Relaxed structures: Fddd TiGe2(111) on I4/mmm TiH2(101)

4 cells of TiGe2(111) on 12 of TiH2(101), with [01-1] along [11-1]; the film is strained by +4.1% and −0.4% in the plane and −0.9% along its normal. The learned potential PET-MAD placed the film on the substrate, for up to three pairs of terminations. DFT then relaxed up to 6 Å on each side of the interface, with the rest of the substrate held and the rest of the film rigid, and the same atoms of each slab alone.

The interface (48 Ge, 96 H and 72 Ti atoms), relaxed in r2SCAN+rVV10:
216
Lattice="-6.1459 0 0 -0.7399 -16.3725 0 0 0 34.56" pbc="T T F"
H -6.374 -14.829 6.747
H -3.301 -14.829 6.747
H -4.714 -12.1 6.747
H -1.641 -12.1 6.747
H -6.128 -9.371 6.747
H -3.054 -9.371 6.747
H -4.468 -6.643 6.747
H -1.395 -6.643 6.747
H -5.881 -3.914 6.747
H -2.808 -3.914 6.747
H -4.221 -1.185 6.747
H -1.148 -1.185 6.747
Ti -4.809 -13.912 7.532
Ti -1.736 -13.912 7.532
Ti -6.222 -11.183 7.532
Ti -3.149 -11.183 7.532
Ti -4.562 -8.454 7.532
Ti -1.489 -8.454 7.532
Ti -5.975 -5.726 7.532
Ti -2.902 -5.726 7.532
Ti -4.315 -2.997 7.532
Ti -1.242 -2.997 7.532
Ti -5.728 -0.268 7.532
Ti -2.655 -0.268 7.532
H -4.929 -15.708 8.123
H -1.856 -15.708 8.123
H -6.342 -12.98 8.123
H -3.269 -12.98 8.123
H -4.683 -10.251 8.123
H -1.609 -10.251 8.123
H -6.096 -7.522 8.123
H -3.023 -7.522 8.123
H -4.436 -4.793 8.123
H -1.363 -4.793 8.123
H -5.849 -2.065 8.123
H -2.776 -2.065 8.123
H -4.874 -13.868 9.374
H -1.801 -13.868 9.374
H -6.287 -11.14 9.374
H -3.214 -11.14 9.374
H -4.627 -8.411 9.374
H -1.554 -8.411 9.374
H -6.04 -5.682 9.374
H -2.967 -5.682 9.374
H -4.38 -2.953 9.374
H -1.307 -2.953 9.374
H -5.793 -0.225 9.374
H -2.72 -0.225 9.374
Ti -4.994 -15.661 10.03
Ti -1.921 -15.661 10.03
Ti -6.407 -12.932 10.03
Ti -3.334 -12.932 10.03
Ti -4.747 -10.203 10.03
Ti -1.674 -10.203 10.03
Ti -6.16 -7.474 10.03
Ti -3.087 -7.474 10.03
Ti -4.501 -4.746 10.03
Ti -1.428 -4.746 10.03
Ti -5.914 -2.017 10.03
Ti -2.841 -2.017 10.03
H -6.527 -14.729 10.645
H -3.454 -14.729 10.645
H -4.867 -12.001 10.645
H -1.794 -12.001 10.645
H -6.28 -9.272 10.645
H -3.207 -9.272 10.645
H -4.62 -6.543 10.645
H -1.547 -6.543 10.645
H -6.033 -3.814 10.645
H -2.96 -3.814 10.645
H -4.373 -1.086 10.645
H -1.3 -1.086 10.645
H -5.056 -15.584 11.94
H -1.988 -15.599 11.946
H -6.465 -12.871 11.939
H -3.393 -12.867 11.938
H -4.819 -10.17 11.923
H -1.751 -10.171 11.923
H -6.254 -7.415 11.921
H -3.186 -7.422 11.925
H -4.596 -4.667 11.94
H -1.526 -4.677 11.936
H -2.916 -1.961 11.944
H -5.985 -1.945 11.932
Ti -6.358 -9.238 12.514
Ti -3.291 -9.227 12.519
Ti -4.706 -6.463 12.549
Ti -1.676 -6.463 12.546
Ti -6.584 -14.637 12.577
Ti -3.529 -14.635 12.579
Ti -1.844 -11.954 12.584
Ti -4.935 -11.95 12.58
Ti -3.047 -3.762 12.604
Ti -6.155 -3.729 12.557
Ti -4.439 -1.002 12.567
Ti -1.376 -1.041 12.584
H -4.812 -8.287 13.13
H -1.729 -8.29 13.117
H -6.444 -11.027 13.237
H -3.373 -11.034 13.211
H -3.172 -5.552 13.247
H -6.247 -5.548 13.189
H -4.575 -2.826 13.184
H -5.957 -0.083 13.214
H -2.892 -0.087 13.246
H -5.032 -13.719 13.269
H -1.959 -13.721 13.272
H -1.511 -2.836 13.286
H -6.38 -9.273 14.42
H -3.309 -9.216 14.411
H -1.768 -6.476 14.44
H -2.055 -15.485 14.493
H -6.534 -14.575 14.528
H -3.574 -14.539 14.547
H -4.938 -11.88 14.467
H -1.835 -11.912 14.488
H -4.721 -6.462 14.46
H -3.094 -3.752 14.51
H -6.181 -3.702 14.507
H -1.385 -1.05 14.549
H -4.426 -0.938 14.486
Ti -4.864 -8.306 15.037
Ti -1.745 -8.332 15.007
Ti -3.347 -10.956 15.129
Ti -6.322 -5.562 15.06
Ti -4.588 -2.747 15.065
Ti -5.964 -0.054 15.124
Ti -3.618 -16.313 15.192
Ti -1.953 -13.691 15.254
Ti -5.027 -13.617 15.265
Ti -6.461 -11.004 15.257
H -6.369 -7.382 15.341
Ti -1.554 -2.818 15.284
Ti -3.276 -5.636 15.489
H -3.452 -12.761 15.624
H -3.295 -7.538 15.642
H -1.659 -4.657 15.621
H -4.824 -4.61 15.606
H -5.168 -15.453 15.67
H -4.874 -10.018 15.656
H -3.04 -1.756 15.736
H -6.574 -12.816 15.797
H -1.827 -9.992 15.85
H -6.049 -1.81 15.985
Ge -1.802 -15.575 17.113
Ge -1.483 -7.064 17.188
Ge -3.644 -3.56 17.221
Ge -4.873 -11.686 17.261
Ge -4.894 -7.259 17.422
Ge -1.808 -11.852 17.556
Ge -4.898 -16.087 17.712
Ge -1.122 -3.835 17.857
Ti -6.557 -9.538 17.968
Ti -6.01 -1.494 18.12
Ti -3.574 -13.858 18.189
Ti -3.224 -5.61 18.565
Ti -6.785 -14.57 19.245
Ti -3.51 -10.529 19.204
Ti -0.3 -6.2 19.326
Ge -2.75 -16.292 19.428
Ge -2.494 -8.087 19.351
Ti -3.153 -2.24 19.385
Ge -5.712 -12.218 19.541
Ge -5.207 -3.932 19.481
Ge -5.416 -8.806 20.228
Ge -2.543 -12.907 20.381
Ge -5.077 -0.6 20.418
Ge -2.169 -4.664 20.618
Ge -4.653 -14.562 20.758
Ge -1.425 -10.421 20.758
Ge -4.323 -6.453 20.845
Ge -1.017 -2.274 20.793
Ge -1.719 -15.416 21.695
Ge -4.622 -11.288 21.705
Ge -1.35 -7.272 21.666
Ge -4.252 -3.115 21.767
Ti -6.668 -13.023 22.052
Ti -3.428 -8.928 22.059
Ti -6.249 -4.834 22.099
Ti -3.025 -0.764 22.073
Ti -3.656 -13.794 23.058
Ti -6.544 -9.701 23.058
Ti -3.286 -5.608 23.058
Ti -6.174 -1.514 23.058
Ge -5.766 -15.48 23.33
Ge -2.509 -11.387 23.33
Ge -5.397 -7.293 23.33
Ge -2.139 -3.2 23.33
Ge -2.723 -16.295 24.345
Ge -5.61 -12.202 24.345
Ge -2.353 -8.109 24.345
Ge -5.24 -4.016 24.345
Ge -1.577 -13.849 24.662
Ge -4.465 -9.756 24.662
Ge -1.207 -5.663 24.662
Ge -4.095 -1.57 24.662
Ge -4.649 -14.641 25.47
Ge -1.391 -10.548 25.47
Ge -4.279 -6.455 25.47
Ge -1.021 -2.362 25.47
Ti -6.768 -16.334 25.943
Ti -3.51 -12.241 25.943
Ti -6.398 -8.148 25.943
Ti -3.14 -4.055 25.943
Ti -6.66 -12.942 26.854
Ti -3.402 -8.849 26.854
Ti -6.29 -4.756 26.854
Ti -3.032 -0.663 26.854
Ge -2.437 -14.703 27.244
Ge -5.325 -10.61 27.244
Ge -2.067 -6.516 27.244
Ge -4.955 -2.423 27.244
Ge -5.109 -14.863 27.891
Ge -1.851 -10.769 27.891
Ge -4.739 -6.676 27.891
Ge -1.481 -2.583 27.891

The strained slab of Fddd TiGe2(111) alone (48 Ge and 24 Ti atoms), relaxed in r2SCAN+rVV10:
72
Lattice="-6.1459 0 0 -0.7399 -16.3725 0 0 0 24" pbc="T T F"
Ge -2.238 -16.083 6.622
Ge -5.129 -11.991 6.622
Ge -1.87 -7.898 6.622
Ge -4.758 -3.805 6.622
Ge -4.913 -16.252 7.261
Ge -1.656 -12.159 7.261
Ge -4.544 -8.066 7.261
Ge -1.286 -3.973 7.261
Ti -3.573 -13.912 7.697
Ti -6.462 -9.819 7.698
Ti -3.203 -5.725 7.698
Ti -6.091 -1.632 7.698
Ti -6.732 -14.601 8.636
Ti -3.474 -10.508 8.636
Ti -6.362 -6.415 8.636
Ti -3.104 -2.322 8.636
Ge -2.696 -16.328 9.035
Ge -5.584 -12.235 9.035
Ge -2.326 -8.142 9.035
Ge -5.214 -4.049 9.035
Ge -2.487 -12.95 9.859
Ge -5.375 -8.857 9.859
Ge -2.117 -4.764 9.859
Ge -5.005 -0.671 9.859
Ge -4.608 -14.634 10.214
Ge -1.35 -10.54 10.214
Ge -4.238 -6.447 10.214
Ge -0.98 -2.354 10.214
Ge -1.62 -15.44 11.204
Ge -4.508 -11.346 11.205
Ge -1.25 -7.253 11.205
Ge -4.138 -3.16 11.205
Ti -6.589 -13.056 11.495
Ti -3.331 -8.963 11.496
Ti -6.219 -4.87 11.496
Ti -2.961 -0.776 11.496
Ti -3.578 -13.849 12.508
Ti -6.466 -9.756 12.508
Ti -3.208 -5.663 12.508
Ti -6.096 -1.57 12.508
Ge -5.688 -15.535 12.78
Ge -2.43 -11.442 12.78
Ge -5.319 -7.349 12.78
Ge -2.061 -3.256 12.78
Ge -2.644 -16.35 13.795
Ge -5.532 -12.257 13.795
Ge -2.274 -8.164 13.795
Ge -5.162 -4.071 13.795
Ge -1.498 -13.905 14.112
Ge -4.386 -9.812 14.112
Ge -1.129 -5.718 14.112
Ge -4.016 -1.625 14.112
Ge -4.57 -14.696 14.92
Ge -1.313 -10.603 14.92
Ge -4.2 -6.51 14.92
Ge -0.943 -2.417 14.92
Ti -3.432 -12.296 15.393
Ti -6.32 -8.203 15.393
Ti -3.062 -4.11 15.393
Ti -5.95 -0.017 15.393
Ti -6.582 -12.997 16.304
Ti -3.324 -8.904 16.304
Ti -6.212 -4.811 16.304
Ti -2.954 -0.718 16.304
Ge -2.359 -14.758 16.694
Ge -5.247 -10.665 16.694
Ge -1.989 -6.572 16.694
Ge -4.877 -2.479 16.694
Ge -5.031 -14.918 17.341
Ge -1.773 -10.825 17.341
Ge -4.661 -6.732 17.341
Ge -1.403 -2.639 17.341
